Relaxed surfaces of CrNb5O4 (P4/mmm)

Miller indices refer to the conventional cell with roughly a = 4.2 Å, c = 7.4 Å. A slab's termination, or an adsorbate's site, needn't be the most stable one. Unless it was free, the lattice is the bulk crystal's, which may come from another functional.

A (001) slab (2 Cr, 10 Nb and 8 O atoms), relaxed in r2SCAN with the first 8 atoms held:
20
Lattice="4.209 0 0 0 4.209 0 0 0 27.648" pbc="T T F"
Cr 0 0 11.083
Nb 2.104 0 12.608
Nb 0 2.104 12.608
O 2.104 2.104 12.872
Nb 0 0 14.776
O 2.104 0 14.776
O 0 2.104 14.776
O 2.104 2.104 16.68
O 2.104 0 7.441
O 0 2.104 7.441
Nb 0 0 7.561
O 2.104 2.104 9.36
Nb 2.104 0 9.519
Nb 0 2.104 9.519
Nb 2.104 0 16.918
Nb 0 2.104 16.918
Cr 0 0 18.47
Nb 2.104 0 19.918
Nb 0 2.104 19.918
O 2.104 2.104 20.399

A (001) slab (4 Cr, 20 Nb and 16 O atoms), relaxed in r2SCAN:
40
Lattice="4.209 0 0 0 8.418 0 0 0 29.552" pbc="T T F"
Cr 0 0 7.501
Nb 2.104 0 8.845
O 2.104 2.159 8.929
O 2.104 6.259 8.929
Nb 0 2.104 8.953
Nb 0 6.314 8.953
Nb 2.104 4.209 9.103
Nb 0 0 10.922
O 2.104 0 10.987
O 0 2.102 11.017
O 0 6.316 11.017
Nb 0 4.209 11.063
O 2.104 4.209 11.092
O 2.104 2.108 12.961
O 2.104 6.31 12.961
Nb 2.104 0 13.211
Nb 0 2.08 13.247
Nb 0 6.338 13.247
Nb 2.104 4.209 13.297
Cr 0 0 14.793
Cr 0 4.209 14.759
Nb 2.104 0 16.255
Nb 0 2.129 16.305
Nb 2.104 4.209 16.341
Nb 0 6.289 16.305
O 2.104 2.101 16.591
O 2.104 6.317 16.591
Nb 0 0 18.489
O 2.104 0 18.46
O 0 2.107 18.535
O 0 6.311 18.535
Nb 0 4.209 18.63
O 2.104 4.209 18.565
Nb 2.104 0 20.449
Nb 0 2.105 20.599
O 2.104 2.05 20.623
Nb 0 6.313 20.599
O 2.104 6.368 20.623
Nb 2.104 4.209 20.707
Cr 0 4.209 22.051

A (112) slab (5 Cr, 25 Nb and 20 O atoms), relaxed in r2SCAN:
50
Lattice="5.9524 0 0 0 9.486 0 0 0 26.4388" pbc="T T F"
O 0.057 7.386 7.362
O 3.033 2.874 7.712
Nb 1.612 7.889 8.481
Nb 4.456 7.889 8.481
Nb 3.033 1.106 8.737
Cr 0.058 5.705 8.734
Nb 1.492 3.668 8.878
Nb 4.575 3.667 8.877
O 1.501 0.098 9.624
O 4.566 0.098 9.624
O 0.057 2.516 9.736
O 3.034 7.176 9.764
Nb 1.517 6.019 10.685
Nb 4.551 6.019 10.685
Cr 3.034 3.894 10.881
Nb 0.057 8.579 10.87
Nb 1.575 1.741 11.093
Nb 4.493 1.741 11.093
O 0.058 5.275 12.039
O 1.543 7.708 12.048
O 4.524 7.708 12.048
O 3.034 0.609 12.101
Nb 1.542 4.143 13.003
Nb 4.525 4.143 13.003
Cr 0.057 2.016 13.219
Nb 3.034 6.759 13.219
Nb 1.542 9.375 13.436
Nb 4.525 9.375 13.436
O 3.034 3.423 14.338
O 1.543 5.81 14.391
O 4.524 5.81 14.391
O 0.058 8.242 14.4
Nb 1.575 2.291 15.346
Nb 4.493 2.291 15.346
Cr 3.034 0.138 15.558
Nb 0.057 4.939 15.569
Nb 1.517 7.499 15.754
Nb 4.551 7.499 15.754
O 0.057 1.516 16.703
O 3.034 6.341 16.675
O 1.501 3.933 16.815
O 4.566 3.933 16.815
Nb 1.492 0.364 17.561
Nb 4.575 0.364 17.562
Nb 3.033 2.925 17.702
Cr 0.058 7.813 17.705
Nb 1.612 5.629 17.958
Nb 4.456 5.629 17.958
O 3.033 1.158 18.727
O 0.057 6.131 19.077
